Relaxed structures: WMn2AlB4

In WMn2AlB4, every Al atom was replaced by Ga or In. Each began in the structure of WMn2AlB4, and the atoms and the lattice relaxed within its symmetry.

WMn2AlB4 (Pmmm), spin-polarized, relaxed in PBEsol (VASP):
{"group": "Pmmm", "cell": {"a": 2.976, "b": 3.015, "c": 8.073}, "sites": [["Al", "1g", 0, 0.5, 0.5], ["B", "2r", 0, 0.5, 0.2308], ["B", "2t", 0.5, 0.5, 0.1163], ["Mn", "2s", 0.5, 0, 0.2972], ["W", "1a", 0, 0, 0]]}

WMn2AlB4 (Pmmm), spin-polarized, relaxed in BEEF-vdW (VASP):
{"group": "Pmmm", "cell": {"a": 2.993, "b": 3.058, "c": 8.121}, "sites": [["Al", "1g", 0, 0.5, 0.5], ["B", "2r", 0, 0.5, 0.2304], ["B", "2t", 0.5, 0.5, 0.116], ["Mn", "2s", 0.5, 0, 0.2978], ["W", "1a", 0, 0, 0]]}

WMn2AlB4 (Pmmm), spin-polarized, relaxed in LDA (our DFT code):
{"group": "Pmmm", "cell": {"a": 2.942, "b": 2.99, "c": 7.998}, "sites": [["Al", "1g", 0, 0.5, 0.5], ["B", "2r", 0, 0.5, 0.2306], ["B", "2t", 0.5, 0.5, 0.1167], ["Mn", "2s", 0.5, 0, 0.2988], ["W", "1a", 0, 0, 0]]}

WMn2GaB4 (Pmmm), spin-polarized, relaxed in BEEF-vdW (VASP):
{"group": "Pmmm", "cell": {"a": 3.003, "b": 3.08, "c": 8.09}, "sites": [["B", "2r", 0, 0.5, 0.2297], ["B", "2t", 0.5, 0.5, 0.1163], ["Ga", "1g", 0, 0.5, 0.5], ["Mn", "2s", 0.5, 0, 0.2972], ["W", "1a", 0, 0, 0]]}

WMn2GaB4 (Pmmm), spin-polarized, relaxed in LDA (our DFT code):
{"group": "Pmmm", "cell": {"a": 2.955, "b": 3.009, "c": 7.911}, "sites": [["B", "2r", 0, 0.5, 0.2317], ["B", "2t", 0.5, 0.5, 0.1179], ["Ga", "1g", 0, 0.5, 0.5], ["Mn", "2s", 0.5, 0, 0.2996], ["W", "1a", 0, 0, 0]]}

WMn2GaB4 (Pmmm), spin-polarized, relaxed in r2SCAN (our DFT code) (doubtful):
{"group": "Pmmm", "cell": {"a": 2.994, "b": 3.087, "c": 8.063}, "sites": [["B", "2r", 0, 0.5, 0.2293], ["B", "2t", 0.5, 0.5, 0.116], ["Ga", "1g", 0, 0.5, 0.5], ["Mn", "2s", 0.5, 0, 0.2997], ["W", "1a", 0, 0, 0]]}

WMn2InB4 (Pmmm), spin-polarized, relaxed in BEEF-vdW (VASP) (doubtful):
{"group": "Pmmm", "cell": {"a": 3.012, "b": 3.084, "c": 8.746}, "sites": [["B", "2r", 0, 0.5, 0.2135], ["B", "2t", 0.5, 0.5, 0.1081], ["In", "1g", 0, 0.5, 0.5], ["Mn", "2s", 0.5, 0, 0.2738], ["W", "1a", 0, 0, 0]]}

WMn2InB4 (Pmmm), spin-polarized, relaxed in LDA (our DFT code) (doubtful):
{"group": "Pmmm", "cell": {"a": 2.942, "b": 3.009, "c": 8.588}, "sites": [["B", "2r", 0, 0.5, 0.2157], ["B", "2t", 0.5, 0.5, 0.1092], ["In", "1g", 0, 0.5, 0.5], ["Mn", "2s", 0.5, 0, 0.2747], ["W", "1a", 0, 0, 0]]}

WMn2InB4 (Pmmm), spin-polarized, relaxed in r2SCAN (our DFT code) (doubtful):
{"group": "Pmmm", "cell": {"a": 3.011, "b": 3.094, "c": 8.683}, "sites": [["B", "2r", 0, 0.5, 0.2128], ["B", "2t", 0.5, 0.5, 0.1084], ["In", "1g", 0, 0.5, 0.5], ["Mn", "2s", 0.5, 0, 0.2771], ["W", "1a", 0, 0, 0]]}
